Relaxed structures: Fm-3m MgO(100) on I4/mmm Ba3In2O6(001)

2 cells of MgO(100) on 1 of Ba3In2O6(001), with [010] along [010]; the film is strained by +0.2% and +0.2% in the plane and +0.1% along its normal. The learned potential PET-MAD placed the film on the substrate, for up to three pairs of terminations. DFT then relaxed up to 6 Å on each side of the interface, with the rest of the substrate held and the rest of the film rigid, and the same atoms of each slab alone.

The strained slab of Fm-3m MgO(100) alone (18 Mg and 18 O atoms), relaxed in r2SCAN+rVV10:
36
Lattice="4.1927 0 0 0 4.1927 0 0 0 30.24" pbc="T T F"
O 0.023 2.072 6.707
Mg 2.12 2.072 6.748
Mg 0.024 4.169 6.748
O 2.12 4.169 6.707
Mg 0.023 2.072 8.826
O 2.12 2.072 8.832
O 0.024 4.169 8.832
Mg 2.12 4.169 8.826
O 0.024 2.073 10.927
Mg 2.12 2.072 10.928
Mg 0.024 4.169 10.928
O 2.12 4.169 10.927
Mg 0.024 2.073 13.025
O 2.12 2.073 13.025
O 0.024 4.169 13.025
Mg 2.12 4.169 13.025
O 0.024 2.073 15.12
Mg 2.12 2.073 15.12
Mg 0.024 4.169 15.12
O 2.12 4.169 15.12
Mg 0.024 2.073 17.215
O 2.12 2.073 17.215
O 0.024 4.169 17.215
Mg 2.12 4.169 17.215
O 0.022 2.071 19.296
Mg 2.118 2.071 19.313
Mg 0.022 4.168 19.313
O 2.118 4.168 19.296
Mg 0.022 2.071 21.405
O 2.118 2.07 21.387
O 0.021 4.167 21.387
Mg 2.119 4.167 21.405
O 0.023 2.07 23.508
Mg 2.119 2.069 23.491
Mg 0.023 4.166 23.491
O 2.119 4.166 23.508
